Computed properties of Mo3Ru4Zn (R-3m)

This crystal was built from V3Ru4Zn (R-3m; itself a constructed crystal) by replacing V by Mo.

The geometry is from r2SCAN (500 eV cutoff) under symmetry constraints. Values from the hybrid HSE06, PBEsol and the machine-learned potential PET-OMat-S follow a separate relaxation.

Computing times, on virtual CPUs of a shared AMD EPYC server
Method | k-points | One run
r2SCAN | 11×11×11 | 97 s on 1 CPU
PBEsol | 11×11×11 | 70 s on 1 CPU
r2SCAN+SOC | 11×11×11 | 2 min on 2 CPUs
HSE06 | 9×9×9 | 44 s on 12 CPUs
PET-OMat-S | n/a | under 1 s on 1 CPU
One run is the wall time to compute the 8-atom cell from scratch, at fixed geometry with those k-points, plus any analysis of its bands, orbitals and charges, which differs between methods.

A machine-learned potential finds that this structure, once disturbed, distorts and gains at least 54 meV per atom. HSE06 tends to make a metal's bands too wide and its moments too large, so a GGA is often nearer to measurement. The density of states is a broadened average over interpolated bands, and can be 20% or more from the value at the Fermi level itself.

Property | Method and value
Formation energy (eV/atom) | r2SCAN gives 0.104, HSE06 gives 0.096, PBEsol gives 0.127, PET-OMat-S gives 0.111
Volume per atom (Å³) | r2SCAN gives 14.36, HSE06 gives 14.15, PBEsol gives 14.14, PET-OMat-S gives 14.60
Density of states at E_F (states/eV per atom) | r2SCAN gives 1.02, HSE06 gives 0.74, PBEsol gives 1.07
Highest phonon at Γ (cm⁻¹) | PBEsol gives 257, PET-OMat-S gives 240

It has no band gap in r2SCAN, and the states at the Fermi level are mainly Mo d and Ru d. It has none in HSE06 either.

At 0 K, r2SCAN finds it unstable against strain. In r2SCAN it is unstable against its elements.

data_Mo3Ru4Zn
_symmetry_space_group_name_H-M 'R-3m'
_symmetry_Int_Tables_number 166
_cell_length_a 4.303
_cell_length_b 4.303
_cell_length_c 21.495
_cell_angle_alpha 90
_cell_angle_beta 90
_cell_angle_gamma 120
loop_
_atom_site_label
_atom_site_fract_x
_atom_site_fract_y
_atom_site_fract_z
Mo1 0 0 0
Mo2 0 0 0.252
Zn1 0 0 0.5
Ru1 0 0 0.1265
Ru2 0 0 0.3813